BaCaPI (Pmm2)

The formula and the starting structure were drawn at random, so another structure may well be more stable.

How was it computed?
VASP relaxed the cell in PBEsol, with PBE PAW potentials (P, Ca_sv, I, Ba_sv_GW), a 520 eV cutoff, Gaussian smearing of 0.1 eV. That geometry also served for the hybrid HSE06 (VASP). A copy was also relaxed with the machine-learned potential PET-OMAD-S and r2SCAN (VASP).

Computing times, on virtual CPUs of a shared server
Method | k-points | One run
PBEsol (VASP) | 8×8×5 | 3.9 min on 1 CPU
r2SCAN (VASP) | 8×8×5 | 5.8 min on 2 CPUs
HSE06 (VASP) | 4×4×3 | 5.2 min on 2 CPUs
PET-OMAD-S | n/a | under 1 s on 1 CPU
One run is the wall time to compute the 4-atom cell from scratch, at fixed geometry with those k-points, plus any analysis of its bands, orbitals and charges, which differs between methods.

A machine-learned potential finds that this structure, once disturbed, distorts and gains at least 280 meV per atom. Spin-orbit coupling is left out of the properties listed below, though the crystal holds I. The formation energy's elemental references include the I2 molecule and orthorhombic P. In r2SCAN, the valence edge lies off the points of symmetry and was only roughly located, which at times puts the hole mass 10% or more off.

Where are the atoms?
The crystal is orthorhombic (Pmm2). Its primitive cell in fractional coordinates:
a, b, c = 4.71, 4.88, 7.69 Å; α, β, γ = 90°, 90°, 90°
P 0.5 0 0.3415
Ca 0 0 0.5156
I 0 0.5 0.7865
Ba 0.5 0.5 0.1202

Ba has 2 I at 3.48 and 2 P at 2.98 Å; Ca has 2 I at 3.21 and 2 P at 2.71 Å.

What is known of its stability?
At 0 K, PET-OMAD-S finds it unstable against strain.

What does the calculation predict?
Property | Method and value
Band gap (eV) | PBEsol gives 0.50, HSE06 gives 1.26, r2SCAN gives 0.86
Formation energy (eV/atom) | PBEsol gives −1.161, PET-OMAD-S gives −1.147, r2SCAN gives −1.370
Volume per atom (Å³) | PBEsol gives 44.19, PET-OMAD-S gives 44.43, r2SCAN gives 46.04
Harmonic-mean electron mass (m_e) | PBEsol gives 0.356, r2SCAN gives 0.401
Harmonic-mean hole mass (m_e) | r2SCAN gives 1.21

In PBEsol the gap is indirect; the valence edge is mainly P p.